Relaxed structures from a DFT study of these cases:
- an O vacancy with 2 N in place of 2 O beside it near the interface of amorphous Al2O3 on bixbyite In2O3(001)
- an O vacancy near the interface of amorphous Al2O3 on bixbyite In2O3(001)

They can include metastable forms and reference structures, such as a clean host or a free molecule. Learned potentials proposed many of the starting structures, and made any amorphous part.

A periodic cell (Al44In48N2O135, charge +1, net moment 1 μB), relaxed in r2SCAN:
229
Lattice="10.1571 0 0 0 10.1571 0 0 0 26.5713" pbc="T T T"
O 6.513 4.057 0.115
O 1.976 4.531 0.282
O 3.89 9.484 0.341
In 2.686 7.786 0.959
In 7.885 2.708 1.118
In 0.094 4.971 1.09
In 7.61 7.768 1.147
In 0.219 9.847 1.069
In 5.298 0.583 1.247
In 2.713 2.796 1.242
In 5.353 5.443 1.26
O 9.317 1.254 2.086
O 1.205 6.452 2.138
O 6.312 9.107 2.13
O 4.21 4.04 2.227
O 4.01 6.799 2.333
O 1.723 9.178 2.408
O 3.665 1.342 2.541
O 8.743 4.146 2.479
O 6.798 6.35 2.522
O 9.079 8.673 2.467
O 6.508 1.751 2.618
O 1.371 3.643 2.68
In 7.824 0.13 3.319
In 2.658 5.253 3.312
In 0.477 7.766 3.648
In 9.976 2.681 3.678
In 5.516 7.768 3.664
In 4.915 2.678 3.761
In 2.66 0.158 3.986
In 7.785 5.229 4.054
O 1.341 1.701 4.825
O 6.437 3.684 4.814
O 9.099 6.813 4.798
O 3.994 8.723 4.753
O 6.785 9.195 4.848
O 8.74 1.272 4.86
O 3.647 4.137 4.899
O 1.721 6.354 4.877
O 6.309 6.441 5.229
O 1.241 9.11 5.204
O 4.087 1.333 5.271
O 9.2 4.033 5.254
In 0.143 0.492 6.212
In 2.673 2.7 6.213
In 7.768 2.696 6.214
In 5.209 4.9 6.225
In 0.146 5.586 6.212
In 2.657 7.775 6.208
In 7.742 7.778 6.196
In 5.212 9.958 6.196
O 6.327 1.355 7.146
O 1.248 4.04 7.198
O 4.083 6.434 7.183
O 9.173 9.113 7.175
O 6.784 4.121 7.539
O 8.713 6.359 7.55
O 3.623 9.199 7.543
O 1.7 1.274 7.577
O 9.1 1.722 7.631
O 1.318 6.813 7.644
O 6.393 8.738 7.615
O 4.006 3.658 7.659
In 7.74 0.153 8.37
In 2.658 5.228 8.406
In 0.482 2.692 8.747
In 5.551 2.68 8.734
In 4.842 7.783 8.734
In 9.922 7.773 8.754
In 2.639 0.144 9.097
In 7.738 5.255 9.072
O 9.098 3.671 9.845
O 6.775 1.254 9.892
O 3.983 1.71 9.889
O 3.6 6.36 9.931
O 6.382 6.828 9.852
O 1.285 8.746 9.891
O 8.684 9.204 9.945
O 1.695 4.117 9.986
O 6.341 4.056 10.257
O 9.159 6.439 10.345
O 4.054 9.119 10.322
O 1.2 1.348 10.357
In 7.774 2.709 11.219
In 5.197 5.549 11.227
In 5.172 0.51 11.272
In 2.661 2.656 11.319
In 0.114 4.869 11.284
In 2.628 7.772 11.263
In 7.691 7.801 11.286
In 0.044 9.996 11.305
O 4.112 3.995 12.186
O 6.233 9.116 12.304
O 9.128 1.367 12.42
O 1.19 6.393 12.372
O 6.35 1.87 12.469
O 8.747 4.1 12.629
O 6.769 6.325 12.598
O 3.969 6.786 12.62
O 1.607 9.155 12.631
O 8.993 8.805 12.707
O 3.574 1.263 12.787
O 1.332 3.599 12.754
In 2.7 5.212 13.388
In 7.522 0.227 13.485
In 5.485 7.598 13.833
In 0.344 7.754 13.771
In 4.921 2.671 13.858
In 9.991 2.709 13.908
In 7.856 5.271 14.124
In 2.607 10.136 14.175
O 3.704 4.13 14.844
O 8.922 6.928 14.885
N 4.202 9.005 14.935
N 5.933 1.173 15.025
O 6.761 3.618 15.109
O 6.957 8.886 15.058
O 8.88 1.177 15.252
O 1.416 1.443 15.288
O 6.087 6.144 15.288
O 2.235 6.361 15.261
O 9.342 4.126 15.351
O 1.097 8.921 15.426
Al 7.341 2.045 15.767
Al 5.597 9.796 15.854
Al 8.082 7.982 16.029
Al 0.047 0.141 16.155
Al 6.091 4.748 16.306
Al 3.074 4.989 16.287
O 1.525 4.047 16.477
Al 1.691 7.317 16.691
Al 1.608 2.336 16.843
Al 10.094 4.847 16.758
O 9.164 9.056 16.968
O 4.658 4.115 17.129
O 0.097 6.56 17.224
O 7.548 4.868 17.431
O 7.12 7.564 17.433
O 7.325 2.06 17.544
O 0.567 1.116 17.615
O 5.663 9.833 17.581
O 2.87 6.155 17.668
O 1.484 8.541 18.031
O 2.467 2.787 18.408
O 9.782 3.918 18.35
Al 9.889 8.134 18.419
Al 8.018 3.416 18.478
Al 7.625 6.284 18.493
Al 4.21 3.231 18.576
Al 6.528 0.817 18.712
Al 5.894 8.275 18.657
O 4.169 8.014 19.021
O 5.003 1.796 19.343
Al 0.755 0.703 19.352
Al 1.107 3.615 19.406
Al 3.366 6.235 19.427
Al 2.622 8.731 19.376
O 6.228 6.599 19.454
O 8.94 6.941 19.508
O 6.921 3.933 19.731
O 4.288 4.574 19.681
O 6.817 9.435 19.66
O 9.751 9.53 19.658
O 2.47 0.289 19.769
O 7.743 1.494 20.004
O 0.341 2.211 20.216
O 1.894 4.903 20.265
O 2.105 7.34 20.31
Al 5.957 5.335 20.654
Al 8.243 9.848 20.702
Al 3.965 1.023 20.785
Al 6.528 2.589 20.938
O 4.302 6.278 21.236
Al 8.599 6.796 21.315
O 3.124 2.493 21.506
Al 3.721 4.251 21.452
Al 9.311 2.294 21.622
O 5.573 1.244 21.728
Al 1.683 6.185 21.672
O 5.473 3.954 21.811
O 7.337 5.684 21.765
O 7.92 8.384 21.828
O 3.76 9.515 21.772
O 9.183 0.561 22.033
O 10.08 6.124 22.04
O 7.795 2.971 22.115
Al 4.014 7.74 22.219
O 0.186 3.415 22.538
O 2.525 4.691 22.705
Al 1.864 2.873 22.843
O 1.506 0.99 22.933
O 2.42 7.377 22.875
Al 6.966 4.244 23.121
Al 2.948 0.012 23.204
Al 0.026 0.088 23.419
Al 9.979 4.97 23.446
Al 6.964 8.307 23.373
Al 5.752 1.2 23.485
O 5.24 7.761 23.505
O 0.123 8.582 23.956
O 6.925 10.041 23.985
O 4.125 0.944 24.112
O 6.187 2.747 24.166
O 8.451 4.675 24.198
O 6.141 5.411 24.177
O 7.97 7.376 24.451
O 1.697 3.161 24.618
O 0.884 5.888 24.582
Al 1.773 7.725 24.56
O 2.506 9.377 24.66
O 9.515 1.077 24.785
Al 4.852 6.376 24.907
Al 2.357 4.892 25.178
O 4.136 4.604 25.323
Al 7.5 5.797 25.295
Al 7.947 0.375 25.385
Al 9.464 7.785 25.408
O 3.156 6.828 25.455
Al 0.494 2.27 25.588
Al 5.294 3.284 25.587
Al 3.246 0.494 25.756
O 6.039 6.752 26.299
O 0.897 8.09 26.324
O 8.627 9.167 26.31
O 4.24 2.023 26.431
O 1.612 1.184 26.535
O 6.952 1.2 26.511
O 9.607 3.244 26.559
O 8.81 6.355 26.558

A periodic cell (Al44In48N2O135, charge +2), relaxed in r2SCAN:
229
Lattice="10.1571 0 0 0 10.1571 0 0 0 26.5713" pbc="T T T"
O 6.584 4.068 0.106
O 1.968 4.537 0.207
O 3.884 9.448 0.317
In 2.669 7.755 0.927
In 0.106 4.963 1.041
In 7.888 2.701 1.138
In 7.602 7.747 1.147
In 0.218 9.827 1.075
In 5.28 0.559 1.244
In 2.721 2.815 1.189
In 5.318 5.422 1.202
O 9.315 1.239 2.1
O 1.201 6.437 2.121
O 6.311 9.098 2.131
O 4.214 4.026 2.22
O 3.999 6.786 2.308
O 1.726 9.153 2.404
O 3.659 1.341 2.525
O 8.765 4.145 2.481
O 6.771 6.324 2.509
O 9.073 8.656 2.466
O 6.505 1.739 2.621
O 1.385 3.633 2.651
In 7.826 0.123 3.315
In 2.659 5.244 3.288
In 5.51 7.748 3.641
In 0.483 7.754 3.63
In 4.915 2.675 3.743
In 9.988 2.682 3.661
In 2.662 0.157 3.961
In 7.786 5.223 4.033
O 4.007 8.728 4.739
O 1.348 1.704 4.819
O 6.439 3.675 4.828
O 9.105 6.809 4.792
O 6.79 9.191 4.846
O 8.742 1.268 4.869
O 3.653 4.141 4.897
O 1.731 6.349 4.863
O 6.321 6.438 5.228
O 1.248 9.111 5.196
O 4.101 1.337 5.268
O 9.201 4.027 5.254
In 0.152 0.495 6.196
In 2.684 2.705 6.196
In 7.776 2.692 6.206
In 5.22 4.897 6.211
In 0.155 5.583 6.184
In 2.67 7.783 6.175
In 7.754 7.779 6.18
In 5.235 9.969 6.173
O 6.335 1.359 7.197
O 1.255 4.045 7.191
O 4.1 6.444 7.164
O 9.179 9.125 7.17
O 8.732 6.356 7.548
O 3.647 9.209 7.527
O 1.711 1.289 7.569
O 9.101 1.731 7.65
O 6.794 4.114 7.57
O 1.337 6.821 7.621
O 6.421 8.757 7.613
O 4.021 3.664 7.669
In 7.75 0.167 8.383
In 2.676 5.25 8.363
In 0.485 2.705 8.728
In 4.867 7.801 8.691
In 9.945 7.782 8.708
In 5.578 2.698 8.751
In 2.695 0.179 9.063
In 7.77 5.235 9.069
O 6.414 6.827 9.803
O 1.323 8.771 9.835
O 4.044 1.729 9.915
O 9.111 3.648 9.918
O 3.621 6.391 9.908
O 8.722 9.219 9.932
O 6.796 1.261 9.995
O 1.708 4.162 9.952
O 1.256 1.379 10.338
O 6.376 4.044 10.344
O 9.171 6.438 10.329
O 4.106 9.153 10.315
In 2.688 2.736 11.232
In 5.214 5.63 11.174
In 2.659 7.822 11.212
In 7.73 7.812 11.233
In 0.127 9.988 11.244
In 5.21 0.506 11.334
In 7.767 2.675 11.297
In 0.132 4.895 11.254
O 4.127 4.108 12.163
O 1.219 6.44 12.289
O 6.329 9.12 12.286
O 9.207 1.358 12.376
O 6.729 6.409 12.553
O 3.963 6.86 12.619
O 1.691 9.217 12.595
O 3.624 1.448 12.747
O 1.343 3.662 12.701
O 8.766 4.077 12.732
O 9.127 8.752 12.662
O 6.431 1.75 12.784
In 7.754 0.062 13.443
In 2.681 5.302 13.355
In 4.872 2.873 13.748
In 10.085 2.676 13.842
In 0.499 7.75 13.803
In 5.415 7.654 13.86
In 7.791 5.344 14.005
In 2.608 0.182 14.111
O 8.983 6.878 14.747
N 4.39 9.535 14.728
O 3.522 4.134 14.844
O 7.061 8.892 15.061
O 8.85 1.058 15.155
O 6.427 3.148 15.223
O 6.148 5.843 15.174
O 2.016 6.409 15.202
O 1.328 1.64 15.262
O 1.24 9.108 15.337
O 9.071 3.722 15.571
N 4.164 8.22 15.717
Al 7.883 2.384 15.869
Al 0.086 0.151 16.133
Al 8.239 7.855 16.052
Al 5.616 9.269 16.067
Al 6.011 4.538 16.337
Al 2.901 5.027 16.281
Al 2.469 7.715 16.401
O 1.28 4.213 16.534
Al 1.474 2.483 16.87
Al 9.752 4.806 16.887
O 9.239 9.052 16.907
O 4.516 4.03 17.113
O 9.376 6.51 17.27
O 6.991 7.638 17.312
O 7.467 4.727 17.436
O 7.44 2.029 17.513
O 0.529 1.157 17.589
O 3.078 6.269 17.55
O 5.711 9.963 17.601
O 1.523 8.438 17.855
Al 7.725 6.322 18.322
O 2.34 2.893 18.433
Al 9.913 8.111 18.357
O 9.697 3.944 18.524
Al 4.112 3.252 18.617
Al 6.553 0.895 18.706
Al 7.967 3.29 18.698
Al 5.964 8.322 18.698
O 4.219 8.149 19.012
Al 0.748 0.751 19.342
O 4.954 1.819 19.328
Al 3.623 6.386 19.336
O 6.26 6.591 19.343
Al 2.595 8.754 19.257
Al 1.053 3.639 19.562
O 8.883 7.07 19.561
O 9.808 9.532 19.618
O 2.45 0.291 19.687
O 6.772 3.979 19.745
O 4.165 4.631 19.683
O 6.899 9.517 19.653
O 7.735 1.701 19.908
O 2.105 7.286 20.1
O 0.31 2.191 20.272
O 1.821 4.799 20.603
Al 5.94 5.379 20.637
Al 8.316 9.776 20.715
Al 3.96 1.026 20.768
Al 6.473 2.654 20.971
O 4.373 6.407 21.153
Al 8.525 6.821 21.312
O 3.088 2.467 21.469
Al 3.645 4.253 21.506
Al 1.55 6.352 21.509
O 5.577 1.256 21.713
Al 9.324 2.316 21.705
O 3.734 9.528 21.741
O 5.421 3.996 21.812
O 7.289 5.708 21.767
O 7.884 8.402 21.852
O 9.146 0.565 22.025
O 10.018 6.171 22.017
O 7.792 3.018 22.105
Al 4.022 7.767 22.223
O 0.231 3.432 22.59
O 2.378 7.358 22.755
O 1.471 0.964 22.905
Al 1.913 2.834 22.925
O 2.782 4.51 23.038
Al 6.932 4.275 23.122
Al 2.923 0.015 23.178
Al 0.005 0.068 23.419
Al 9.96 4.997 23.431
Al 6.938 8.323 23.405
Al 5.727 1.208 23.483
O 5.22 7.787 23.519
O 0.108 8.558 23.929
O 6.898 10.053 23.997
O 4.09 0.95 24.087
O 6.166 2.758 24.153
O 8.432 4.694 24.178
O 6.117 5.428 24.179
O 0.905 5.867 24.524
O 7.954 7.381 24.456
Al 1.756 7.675 24.511
O 2.505 9.334 24.611
O 1.714 3.032 24.69
O 9.491 1.056 24.774
Al 4.858 6.39 24.932
Al 2.427 4.813 25.058
Al 7.49 5.788 25.307
Al 7.925 0.373 25.397
O 3.156 6.811 25.361
Al 9.452 7.786 25.407
O 4.213 4.622 25.54
Al 0.474 2.213 25.619
Al 5.34 3.256 25.629
Al 3.226 0.458 25.74
O 6.053 6.777 26.303
O 0.896 8.067 26.294
O 8.62 9.167 26.316
O 4.243 1.986 26.421
O 6.929 1.214 26.51
O 8.815 6.349 26.547
O 1.592 1.115 26.554
O 9.596 3.21 26.567

A periodic cell (Al44In48N2O135, charge +2), relaxed in r2SCAN:
229
Lattice="10.1571 0 0 0 10.1571 0 0 0 26.5713" pbc="T T T"
O 9.613 3.247 0.007
O 8.819 6.35 0.027
O 6.535 4.08 0.093
O 1.978 4.526 0.295
O 3.897 9.496 0.329
In 2.7 7.798 0.964
In 7.889 2.711 1.12
In 0.102 4.973 1.115
In 0.227 9.856 1.068
In 5.305 0.59 1.242
In 2.722 2.797 1.241
In 7.618 7.779 1.159
In 5.371 5.45 1.286
O 9.327 1.261 2.087
O 1.224 6.465 2.138
O 6.32 9.12 2.137
O 4.222 4.043 2.222
O 4.023 6.812 2.347
O 1.738 9.194 2.405
O 3.679 1.352 2.537
O 8.747 4.147 2.489
O 6.812 6.362 2.537
O 9.092 8.685 2.469
O 6.519 1.762 2.614
O 1.385 3.654 2.687
In 7.838 0.142 3.318
In 2.673 5.266 3.311
In 0.496 7.782 3.646
In 9.988 2.69 3.678
In 5.532 7.782 3.672
In 4.933 2.692 3.757
In 2.677 0.174 3.984
In 7.806 5.242 4.063
O 1.361 1.717 4.821
O 6.453 3.697 4.821
O 9.121 6.83 4.798
O 4.017 8.747 4.76
O 8.755 1.284 4.862
O 3.67 4.158 4.897
O 1.745 6.373 4.879
O 6.805 9.212 4.854
O 6.331 6.459 5.241
O 1.263 9.126 5.204
O 4.112 1.354 5.272
O 9.219 4.046 5.26
In 0.165 0.509 6.205
In 2.695 2.724 6.204
In 7.786 2.708 6.209
In 5.229 4.918 6.223
In 0.172 5.603 6.202
In 2.685 7.797 6.201
In 7.768 7.797 6.197
In 5.241 9.983 6.195
O 6.349 1.375 7.172
O 1.276 4.066 7.19
O 4.114 6.461 7.194
O 9.199 9.136 7.177
O 6.805 4.134 7.545
O 8.748 6.378 7.546
O 3.656 9.221 7.548
O 1.726 1.298 7.565
O 9.117 1.739 7.63
O 1.356 6.838 7.642
O 6.429 8.767 7.624
O 4.029 3.685 7.661
In 7.767 0.179 8.38
In 2.694 5.264 8.398
In 0.498 2.719 8.719
In 5.578 2.709 8.735
In 4.876 7.815 8.729
In 9.97 7.803 8.729
In 2.69 0.186 9.082
In 7.777 5.255 9.055
O 6.425 6.84 9.826
O 6.8 1.273 9.938
O 4.029 1.746 9.889
O 9.119 3.675 9.85
O 1.341 8.776 9.886
O 8.743 9.239 9.943
O 1.712 4.166 9.955
O 3.638 6.397 9.961
O 1.238 1.383 10.324
O 6.37 4.07 10.284
O 9.206 6.456 10.313
O 4.111 9.16 10.337
In 7.783 2.715 11.236
In 5.244 5.608 11.218
In 7.764 7.8 11.225
In 5.2 0.548 11.305
In 2.669 2.728 11.255
In 0.137 4.898 11.259
In 2.679 7.829 11.271
In 0.135 10.01 11.279
O 4.129 4.08 12.162
O 1.224 6.444 12.337
O 6.349 9.143 12.268
O 9.224 1.381 12.406
O 6.436 1.816 12.617
O 8.741 4.122 12.6
O 6.803 6.385 12.569
O 3.527 1.363 12.702
O 1.339 3.668 12.714
O 4.01 6.905 12.7
O 9.085 8.769 12.678
O 1.661 9.183 12.667
In 7.722 0.137 13.397
In 2.712 5.285 13.354
In 4.825 2.728 13.779
In 0.4 7.737 13.812
In 5.58 7.742 13.785
In 10.005 2.767 13.873
In 7.827 5.27 14.082
In 2.56 0.124 14.178
N 4.492 9.703 14.745
O 3.604 4.143 14.818
O 8.914 6.911 14.878
O 6.551 3.456 15.039
N 5.399 1.002 15.079
O 8.64 1.038 15.217
O 1.224 1.517 15.226
O 6.105 6.109 15.214
O 2.171 6.426 15.234
O 6.979 8.855 15.175
O 9.212 4.082 15.313
O 1.064 8.985 15.437
Al 7.086 1.884 15.669
Al 8.056 7.827 16.134
Al 5.667 9.646 16.078
Al 10.068 0.087 16.168
Al 6.05 4.698 16.249
Al 2.973 4.988 16.258
O 1.397 4.08 16.422
Al 1.626 7.293 16.717
Al 1.459 2.369 16.811
Al 9.921 4.824 16.75
O 9.101 8.979 17.028
O 4.589 4.149 17.089
O 0.026 6.534 17.221
O 7.528 4.808 17.329
O 7.122 2.04 17.416
O 7.048 7.427 17.545
O 0.491 1.079 17.585
O 2.793 6.143 17.645
O 5.651 9.796 17.755
O 1.441 8.503 18.051
O 2.383 2.799 18.343
O 9.71 3.844 18.312
Al 4.119 3.264 18.527
Al 7.928 3.317 18.492
Al 9.848 8.028 18.459
Al 6.505 0.9 18.75
Al 7.475 6.055 18.666
Al 5.942 8.289 18.822
O 4.166 7.971 19.022
Al 0.751 0.665 19.325
O 4.965 1.878 19.329
Al 1.034 3.607 19.378
Al 3.282 6.207 19.403
Al 2.619 8.711 19.37
O 8.908 6.837 19.546
O 4.223 4.601 19.641
O 2.476 0.279 19.733
O 6.989 4.322 19.666
O 6.284 6.789 19.736
O 9.775 9.464 19.692
O 7.694 1.911 19.761
O 6.908 9.582 19.753
O 0.327 2.172 20.193
O 1.83 4.901 20.223
O 2.079 7.33 20.314
Al 3.958 1.043 20.773
Al 5.917 5.47 20.819
Al 8.347 9.632 20.795
Al 6.48 2.723 20.904
O 4.249 6.261 21.285
Al 3.674 4.249 21.41
Al 8.598 6.692 21.352
O 3.098 2.49 21.489
Al 9.285 2.309 21.576
O 5.596 1.288 21.67
Al 1.666 6.174 21.685
O 5.433 3.973 21.765
O 3.764 9.523 21.767
O 7.313 5.676 21.925
O 7.959 8.285 21.89
O 9.118 0.57 21.997
O 7.775 3.009 22.064
O 10.079 6.078 22.077
Al 3.985 7.744 22.248
O 0.157 3.396 22.515
O 2.48 4.685 22.661
Al 1.835 2.872 22.826
O 1.474 0.986 22.91
O 2.388 7.388 22.881
Al 2.928 0.026 23.19
Al 7.009 4.226 23.184
Al 10.15 0.103 23.414
Al 5.757 1.194 23.44
Al 6.961 8.253 23.421
Al 10 4.933 23.491
O 5.236 7.722 23.512
O 0.099 8.602 23.959
O 6.917 10.017 23.968
O 4.12 0.965 24.071
O 6.202 2.732 24.144
O 6.148 5.364 24.237
O 8.476 4.632 24.255
O 7.965 7.335 24.498
O 1.646 3.194 24.596
O 0.88 5.902 24.605
Al 1.766 7.74 24.575
O 2.514 9.387 24.648
O 9.489 1.097 24.768
Al 4.851 6.353 24.928
Al 2.345 4.908 25.202
O 4.113 4.59 25.292
Al 7.933 0.371 25.38
Al 7.503 5.748 25.366
Al 9.462 7.777 25.422
O 3.154 6.829 25.464
Al 0.48 2.277 25.588
Al 5.303 3.297 25.564
Al 3.256 0.507 25.743
O 6.028 6.753 26.322
O 0.901 8.103 26.321
O 8.624 9.171 26.31
O 4.248 2.032 26.412
O 1.615 1.194 26.513
O 6.949 1.21 26.503

A periodic cell (Al44In48N2O135, charge +2), relaxed in r2SCAN:
229
Lattice="10.1571 0 0 0 10.1571 0 0 0 26.5713" pbc="T T T"
O 9.589 3.225 0.006
O 8.801 6.332 0.015
O 6.519 4.057 0.088
O 1.959 4.5 0.27
O 3.877 9.475 0.323
In 2.683 7.771 0.955
In 7.873 2.688 1.123
In 0.089 4.949 1.105
In 0.214 9.832 1.065
In 5.289 0.562 1.241
In 2.71 2.776 1.232
In 7.606 7.755 1.157
In 5.357 5.427 1.278
O 9.315 1.234 2.091
O 1.214 6.435 2.132
O 6.308 9.093 2.14
O 4.213 4.017 2.223
O 4.011 6.786 2.341
O 1.725 9.165 2.404
O 3.667 1.327 2.538
O 8.74 4.118 2.492
O 6.802 6.33 2.537
O 9.082 8.655 2.47
O 6.509 1.733 2.616
O 1.376 3.625 2.681
In 7.829 0.111 3.324
In 2.668 5.233 3.311
In 0.487 7.749 3.645
In 9.986 2.654 3.681
In 5.528 7.745 3.675
In 4.926 2.661 3.76
In 2.676 0.136 3.985
In 7.799 5.205 4.067
O 1.36 1.679 4.83
O 6.454 3.65 4.839
O 9.12 6.789 4.803
O 4.015 8.709 4.764
O 8.754 1.243 4.874
O 3.667 4.118 4.905
O 1.739 6.334 4.876
O 6.804 9.172 4.862
O 6.332 6.416 5.247
O 1.263 9.085 5.207
O 4.12 1.312 5.278
O 9.216 4.004 5.265
In 0.169 0.466 6.216
In 2.701 2.675 6.215
In 7.793 2.664 6.228
In 5.234 4.869 6.234
In 0.174 5.555 6.205
In 2.685 7.752 6.203
In 7.77 7.753 6.205
In 5.246 9.942 6.206
O 6.359 1.326 7.21
O 1.276 4.011 7.202
O 4.113 6.411 7.187
O 9.202 9.09 7.19
O 1.74 1.243 7.581
O 6.812 4.084 7.574
O 8.749 6.325 7.555
O 1.357 6.784 7.641
O 6.436 8.724 7.636
O 3.664 9.17 7.552
O 9.128 1.693 7.653
O 4.044 3.627 7.676
In 7.777 0.132 8.405
In 2.695 5.205 8.395
In 9.969 7.743 8.736
In 4.882 7.759 8.728
In 0.526 2.653 8.75
In 5.597 2.662 8.771
In 2.712 0.129 9.097
In 7.796 5.197 9.079
O 6.428 6.776 9.823
O 4.065 1.682 9.923
O 9.143 3.606 9.889
O 3.639 6.337 9.938
O 1.347 8.714 9.879
O 6.824 1.226 9.998
O 1.753 4.084 9.973
O 8.748 9.18 9.957
O 6.412 4.001 10.336
O 9.201 6.392 10.332
O 4.126 9.103 10.348
O 1.283 1.311 10.359
In 5.232 5.542 11.203
In 7.747 7.76 11.235
In 2.725 2.639 11.302
In 7.83 2.642 11.294
In 0.173 4.835 11.258
In 2.68 7.769 11.262
In 0.156 9.926 11.295
In 5.226 0.486 11.355
O 4.179 3.991 12.202
O 1.226 6.381 12.325
O 6.357 9.1 12.304
O 9.263 1.306 12.398
O 6.755 6.35 12.558
O 4.012 6.793 12.63
O 6.498 1.731 12.734
O 1.393 3.604 12.71
O 8.844 4.041 12.678
O 9.103 8.665 12.696
O 1.678 9.121 12.671
O 3.658 1.288 12.793
In 2.721 5.232 13.332
In 7.796 0.056 13.478
In 0.433 7.659 13.844
In 5.485 7.713 13.801
In 10.155 2.615 13.891
In 4.898 2.754 13.89
In 7.835 5.283 13.977
In 2.619 0.011 14.211
O 3.642 4.212 14.854
O 8.963 6.749 14.939
N 4.309 9.172 14.889
O 6.643 3.788 14.953
O 1.541 1.608 15.146
O 7.006 8.956 15.101
O 8.871 0.986 15.182
O 2.103 6.442 15.193
N 5.915 1.4 15.269
O 6.321 6.377 15.327
O 9.11 3.574 15.532
O 1.025 8.957 15.451
Al 7.641 2.346 15.648
Al 5.649 9.867 15.907
Al 7.846 7.706 16.057
Al 2.897 5.032 16.236
Al 9.997 10.103 16.231
Al 6.147 4.894 16.273
O 1.31 4.122 16.361
Al 1.476 2.393 16.74
Al 1.592 7.308 16.703
Al 9.781 4.797 16.791
O 9.006 8.849 17.004
O 4.723 4.242 17.081
O 7.721 4.935 17.289
O 0.056 6.492 17.266
O 7.267 2.183 17.392
O 0.508 1.072 17.508
O 2.798 6.173 17.616
O 6.953 7.433 17.579
O 5.689 9.895 17.632
O 1.401 8.531 18.031
O 2.431 2.861 18.26
O 9.746 3.869 18.389
Al 9.814 7.984 18.429
Al 4.181 3.332 18.473
Al 6.551 0.972 18.642
Al 7.983 3.403 18.554
Al 7.447 6.124 18.719
Al 5.915 8.371 18.77
O 4.147 8.023 18.987
Al 0.739 0.656 19.262
O 5.018 1.952 19.323
Al 2.588 8.725 19.341
Al 1.084 3.594 19.373
Al 3.317 6.258 19.371
O 6.999 4.478 19.587
O 4.242 4.659 19.599
O 8.892 6.866 19.567
O 9.751 9.475 19.644
O 2.476 0.299 19.687
O 6.902 9.664 19.692
O 7.689 1.993 19.762
O 6.269 6.906 19.807
O 0.348 2.148 20.159
O 1.881 4.868 20.257
O 2.061 7.325 20.272
Al 3.926 1.046 20.744
Al 5.893 5.507 20.802
Al 8.328 9.625 20.754
Al 6.403 2.669 20.914
O 4.212 6.275 21.274
Al 3.62 4.272 21.357
Al 8.573 6.701 21.359
Al 9.244 2.311 21.507
O 3.068 2.496 21.451
O 5.547 1.257 21.675
O 5.399 3.977 21.708
Al 1.656 6.179 21.665
O 3.721 9.523 21.751
O 7.287 5.68 21.933
O 7.934 8.301 21.878
O 9.088 0.575 21.96
O 7.731 3.007 22.035
O 10.066 6.077 22.059
Al 3.962 7.753 22.239
O 0.126 3.392 22.46
O 2.469 4.681 22.679
Al 1.804 2.87 22.796
O 1.446 0.984 22.898
O 2.36 7.393 22.861
Al 2.895 0.024 23.179
Al 6.99 4.221 23.162
Al 10.112 0.107 23.384
Al 5.725 1.177 23.445
Al 6.939 8.249 23.408
Al 9.986 4.919 23.466
O 5.215 7.716 23.504
O 0.072 8.607 23.948
O 6.891 10.007 23.968
O 4.088 0.958 24.069
O 6.172 2.724 24.127
O 8.459 4.621 24.235
O 6.124 5.349 24.228
O 7.943 7.324 24.483
O 1.593 3.191 24.569
O 0.852 5.901 24.592
Al 1.742 7.731 24.558
O 2.496 9.373 24.636
O 9.459 1.088 24.753
Al 4.83 6.346 24.921
Al 2.322 4.893 25.171
O 4.098 4.575 25.297
Al 7.913 0.355 25.377
Al 7.489 5.735 25.351
O 3.132 6.814 25.444
Al 9.443 7.766 25.407
Al 0.453 2.261 25.575
Al 5.285 3.277 25.56
Al 3.235 0.486 25.735
O 6.012 6.734 26.314
O 0.882 8.09 26.312
O 8.605 9.154 26.307
O 4.233 2.01 26.411
O 1.596 1.181 26.5
O 6.928 1.193 26.501
